Relaxed crystal structures

Na3PO4 (I-43m), relaxed in r2SCAN:
{"group": "I-43m", "cell": {"a": 5.741}, "sites": [["Na", "6b", 0, 0.5, 0.5], ["P", "2a", 0, 0, 0], ["O", "8c", 0.1562, 0.1562, 0.1562]]}
